Relaxed structures: Ta2Fe3Sn

One point defect at a time was put into Ta2Fe3Sn: Sn vacancy; Ta-on-Sn antisite; Ta vacancy. The perfect cell has 36 atoms. Its lattice was held, and the atoms relaxed.

A neutral Sn vacancy in Ta2Fe3Sn (P63/mmc), 36-atom cell, spin-polarized, relaxed in r2SCAN:
{"group": "P-31m", "cell": {"a": 8.59, "c": 8.363}, "sites": [["Fe", "6k", 0, 0.1674, 0.7721], ["Fe", "12l", 0.1571, 0.4867, 0.7509], ["Sn", "1b", 0, 0, 0.5], ["Sn", "2c", "1/3", "2/3", 0], ["Sn", "2d", "1/3", "2/3", 0.5], ["Ta", "6k", 0, 0.3288, 0.067], ["Ta", "6k", 0, 0.3335, 0.4303]]}

A neutral Sn vacancy in Ta2Fe3Sn (P63/mmc), 36-atom cell, spin-polarized, relaxed in PBEsol:
{"group": "P-31m", "cell": {"a": 8.536, "c": 8.104}, "sites": [["Fe", "6k", 0, 0.1659, 0.7746], ["Fe", "12l", 0.1534, 0.4821, 0.7503], ["Sn", "1b", 0, 0, 0.5], ["Sn", "2c", "1/3", "2/3", 0], ["Sn", "2d", "1/3", "2/3", 0.5], ["Ta", "6k", 0, 0.3254, 0.0675], ["Ta", "6k", 0, 0.334, 0.4322]]}

A neutral Ta-on-Sn antisite in Ta2Fe3Sn (P63/mmc), 36-atom cell, spin-polarized, relaxed in r2SCAN:
{"group": "P-31m", "cell": {"a": 8.59, "c": 8.363}, "sites": [["Fe", "6k", 0, 0.1743, 0.7531], ["Fe", "12l", 0.1574, 0.4891, 0.7499], ["Sn", "1b", 0, 0, 0.5], ["Sn", "2c", "1/3", "2/3", 0], ["Sn", "2d", "1/3", "2/3", 0.5], ["Ta", "1a", 0, 0, 0], ["Ta", "6k", 0, 0.3307, 0.065], ["Ta", "6k", 0, 0.3338, 0.428]]}

A neutral Ta-on-Sn antisite in Ta2Fe3Sn (P63/mmc), 36-atom cell, spin-polarized, relaxed in PBEsol:
{"group": "P-31m", "cell": {"a": 8.536, "c": 8.104}, "sites": [["Fe", "6k", 0, 0.1761, 0.753], ["Fe", "12l", 0.1534, 0.4855, 0.75], ["Sn", "1b", 0, 0, 0.5], ["Sn", "2c", "1/3", "2/3", 0], ["Sn", "2d", "1/3", "2/3", 0.5], ["Ta", "1a", 0, 0, 0], ["Ta", "6k", 0, 0.3326, 0.0614], ["Ta", "6k", 0, 0.3329, 0.4222]]}

A neutral Ta vacancy in Ta2Fe3Sn (P63/mmc), 36-atom cell, spin-polarized, relaxed in r2SCAN:
{"group": "P31m", "cell": {"a": 8.59, "c": 8.363}, "sites": [["Fe", "3c", 0, 0.4937, 0.2451], ["Fe", "3c", 0, 0.8428, 0.7438], ["Fe", "6d", 0.1565, 0.338, 0.2526], ["Fe", "6d", 0.1741, 0.664, 0.7539], ["Sn", "3c", 0, 0.664, 0.4996], ["Sn", "3c", 0, 0.6867, 0.0027], ["Ta", "1a", 0, 0, 0.416], ["Ta", "2b", "1/3", "2/3", 0.0725], ["Ta", "2b", "1/3", "2/3", 0.4391], ["Ta", "3c", 0, 0.3313, 0.5657], ["Ta", "3c", 0, 0.3421, 0.927]]}

A neutral Ta vacancy in Ta2Fe3Sn (P63/mmc), 36-atom cell, spin-polarized, relaxed in PBEsol:
{"group": "P31m", "cell": {"a": 8.536, "c": 8.104}, "sites": [["Fe", "3c", 0, 0.1518, 0.2643], ["Fe", "3c", 0, 0.5058, 0.7603], ["Fe", "6d", 0.1551, 0.8121, 0.7431], ["Fe", "6d", 0.1767, 0.5108, 0.2422], ["Sn", "3c", 0, 0.2952, 0.9959], ["Sn", "3c", 0, 0.34, 0.4997], ["Ta", "1a", 0, 0, 0.5984], ["Ta", "2b", "1/3", "2/3", 0.5636], ["Ta", "2b", "1/3", "2/3", 0.9302], ["Ta", "3c", 0, 0.6442, 0.0718], ["Ta", "3c", 0, 0.6748, 0.4321]]}
